Relaxed point defects in Rb3SmP2S8 (P21)

Each is one defect in a periodic cell, named by the atoms that it adds and removes. Nearby atoms may have rearranged, and its site needn't be the most stable one. Unless it was free, the lattice is the bulk crystal's, which may come from another functional.

P in place of one Sm atom (P9Rb12S32Sm3, charge +1, atomic moments summing to 0.6 μB), loosely relaxed in r2SCAN+rVV10:
56
Lattice="9.62 -6.7572 0.1078 -9.62 -6.7572 -0.1078 0.0047 -6.7572 -11.3763" pbc="T T T"
S -4.426 -13.168 -11.211
S -7.488 -13.866 -10.802
S 5.433 -12.998 -10.817
S 2.192 -13.523 -10.712
Rb 1.32 -16.844 -10.474
Rb 1.025 -10.369 -10.38
Sm -3.819 -10.1 -9.808
P -5.752 -13.473 -9.674
P 3.853 -13.353 -9.55
Sm 5.862 -10.297 -9.554
S -1.536 -15.266 -9.103
S -1.732 -11.834 -8.965
S -1.628 -8.489 -8.957
S 8.178 -11.818 -8.924
S -5.919 -11.753 -8.632
S 4.046 -15.035 -8.423
S 3.732 -11.731 -8.327
S 4.196 -8.263 -8.322
P -1.241 -16.879 -7.871
P -1.437 -10.155 -7.77
Rb 0.777 -13.506 -7.487
Rb 0.919 -6.837 -7.42
S 0.552 -16.838 -6.987
S 0.369 -10.204 -6.909
S -3.084 -10.14 -6.571
S 6.725 -10.142 -6.563
Rb -3.362 -6.72 -6.391
Rb -3.298 -13.504 -6.313
Rb -6.269 -10.2 -5.241
S 2.966 -13.629 -5.125
Rb 3.47 -10.18 -4.97
S 2.921 -6.835 -4.762
S -0.547 -6.717 -4.481
S -0.159 -13.209 -3.994
Rb -0.818 -3.293 -3.989
Rb -1.093 -9.998 -3.929
P 1.755 -13.537 -3.559
P 1.245 -6.795 -3.588
S -3.74 -4.794 -3.071
S -4.169 -11.528 -3
S 5.976 -8.187 -2.977
S -4.299 -8.137 -2.857
S -7.752 -8.51 -2.459
S 1.446 -8.476 -2.405
S 1.525 -5.159 -2.384
S 2.605 -12.256 -2.141
P 5.9 -9.904 -1.857
P -4.083 -9.893 -1.813
Sm 3.763 -6.89 -1.729
P -6.163 -7.433 -1.288
Rb -1.38 -6.613 -1.066
S -2.355 -9.923 -0.743
Rb 8.443 -6.669 -0.704
S -2.119 -3.188 -0.681
S 4.249 -9.591 -0.636
S -5.633 -9.768 -0.437
